Relaxed surfaces of GaAlAs2 (P3m1)

Miller indices refer to the conventional cell with roughly a = 4.0 Å, c = 6.6 Å. A slab's termination, or an adsorbate's site, needn't be the most stable one. Unless it was free, the lattice is the bulk crystal's, which may come from another functional.

A (10-10) slab (5 Al, 10 As and 5 Ga atoms), relaxed in r2SCAN+rVV10 with the first 8 atoms held:
20
Lattice="3.9891 0 0 0 6.568 0 0 0 28.9104" pbc="T T F"
Al 1.995 3.278 11.576
As 1.995 5.74 11.576
Ga 1.995 0.008 13.879
As 1.995 2.461 13.879
Al 0 3.278 15.031
As 0 5.74 15.031
Ga 0 0.008 17.334
As 0 2.461 17.334
As 1.995 2.609 6.739
Ga 1.995 0.396 7.493
Al 0 3.213 8.032
As 0 5.731 8.12
As 0 2.492 10.405
Ga 0 0.038 10.456
Al 1.995 3.299 18.468
As 1.995 5.763 18.494
As 1.995 2.447 20.808
Ga 1.995 6.485 20.86
Al 0 3.681 21.409
As 0 5.91 22.177

A (11-20) slab (7 Al, 14 As and 7 Ga atoms), relaxed in r2SCAN+rVV10:
28
Lattice="6.568 0 0 0 6.9094 0 0 0 25.9074" pbc="T T F"
As 5.766 2.187 6.778
As 2.472 4.728 6.762
Al 3.506 2.678 7.437
Ga 0.227 4.247 7.434
Ga 6.51 1.194 8.897
Al 3.217 5.72 8.877
As 2.415 1.136 8.955
As 5.695 5.777 8.967
As 2.423 4.611 10.938
Al 3.231 2.295 10.97
As 5.699 2.295 10.95
Ga 6.53 4.605 10.974
As 2.412 1.137 12.954
Ga 6.526 1.158 12.954
Al 3.23 5.742 12.954
As 5.692 5.764 12.954
Al 3.231 2.295 14.937
Ga 6.53 4.605 14.933
As 5.699 2.295 14.957
As 2.423 4.611 14.969
As 5.695 5.777 16.941
As 2.415 1.136 16.952
Ga 6.51 1.194 17.011
Al 3.217 5.72 17.031
Al 3.506 2.678 18.471
Ga 0.227 4.247 18.473
As 5.766 2.187 19.13
As 2.472 4.728 19.146

A (01-13) slab (14 Al, 28 As and 14 Ga atoms), relaxed in r2SCAN+rVV10 with the first 24 atoms held:
56
Lattice="7.9783 0 0 -1.9946 12.27 0 0 0 25.5628" pbc="T T F"
As 0 10.854 10.669
As 3.989 10.854 10.669
Al 1.995 6.618 10.899
Al 5.984 6.618 10.899
As 0 5.208 10.972
As 3.989 5.208 10.972
Ga 1.995 0.977 11.196
Ga 5.984 0.977 11.196
As 0 1.502 12.518
As 3.989 1.502 12.518
Al 0 9.536 12.748
Al 3.989 9.536 12.748
As 1.995 8.126 12.821
As 5.984 8.126 12.821
Ga 0 3.895 13.045
Ga 3.989 3.895 13.045
As 1.995 4.42 14.367
As 5.984 4.42 14.367
Al 0 0.184 14.597
Al 3.989 0.184 14.597
As 0 11.045 14.671
As 3.989 11.045 14.671
Ga 1.995 6.813 14.894
Ga 5.984 6.813 14.894
As -0.731 4.899 6.831
As 4.72 4.898 6.832
As 1.975 11.47 7.035
As 6.003 11.491 7.028
Al 5.979 0.343 7.704
Al 1.998 0.423 7.708
Ga -0.123 6.916 7.943
Ga 4.112 6.915 7.945
As 1.995 7.865 8.726
As 5.984 8.082 8.895
Al -0.089 3.751 8.978
Al 4.079 3.752 8.981
As 1.995 2.422 9.063
As 5.983 2.259 9.156
Ga 1.993 10.392 9.249
Ga 5.985 10.513 9.282
As 0.001 7.353 16.183
As 3.988 7.411 16.185
As -0.005 1.726 16.51
As 3.995 1.724 16.51
Al 1.996 3.157 16.506
Al 5.983 3.151 16.556
Ga 0 9.722 16.872
Ga 3.989 9.857 16.861
Al 3.985 5.624 17.816
Al 0.006 5.59 17.852
Ga -1.237 12.256 18.034
Ga 1.237 12.257 18.035
As 2.021 10.04 18.284
As 5.957 10.04 18.284
As 2.007 4.481 18.585
As 5.973 4.501 18.601

A (10-13) slab (14 Al, 28 As and 14 Ga atoms), relaxed in r2SCAN+rVV10 with the first 24 atoms held:
56
Lattice="7.9783 0 0 1.9946 12.27 0 0 0 25.5786" pbc="T T F"
Al 1.995 6.243 10.669
Al 5.984 6.243 10.669
As 3.989 10.479 10.899
As 7.978 10.479 10.899
Ga 1.995 11.899 10.988
Ga 5.984 11.899 10.988
As 1.995 3.861 11.212
As 5.984 3.861 11.212
Al 3.989 3.325 12.518
Al 7.978 3.325 12.518
As 1.995 7.561 12.748
As 5.984 7.561 12.748
Ga 3.989 8.981 12.837
Ga 7.978 8.981 12.837
As 3.989 0.943 13.061
As 7.978 0.943 13.061
Al 1.995 0.407 14.367
Al 5.984 0.407 14.367
As 3.989 4.643 14.597
As 7.978 4.643 14.597
Ga 1.995 6.063 14.687
Ga 5.984 6.063 14.687
As 3.989 10.295 14.91
As 7.978 10.295 14.91
As 2.002 3.931 6.982
As 5.976 3.91 7.004
As 2.039 9.468 7.273
As 5.94 9.467 7.272
Al 6.696 11.675 7.549
Al 9.26 11.676 7.549
Ga 7.973 5.049 7.742
Ga 3.994 5.071 7.763
Al 7.978 9.189 8.654
Al 3.99 9.263 8.701
Ga 1.995 2.601 9.05
As 3.971 1.16 9.061
As 7.996 1.161 9.061
Ga 5.984 2.577 9.093
As 3.989 6.846 9.404
As 7.978 6.818 9.398
Al 1.995 9.795 16.311
Al 5.983 9.93 16.277
As 5.985 1.713 16.391
As 1.993 1.866 16.482
Ga 4.076 3.197 16.622
Ga 7.891 3.198 16.62
As 5.983 7.521 16.705
As 1.994 7.29 16.88
Al 4.123 6.307 17.589
Al 7.844 6.306 17.586
Ga 7.985 12.089 17.873
Ga 3.983 12.16 17.866
As 2.013 10.916 18.518
As 5.967 10.943 18.527
As 4.717 4.309 18.77
As 7.251 4.309 18.769
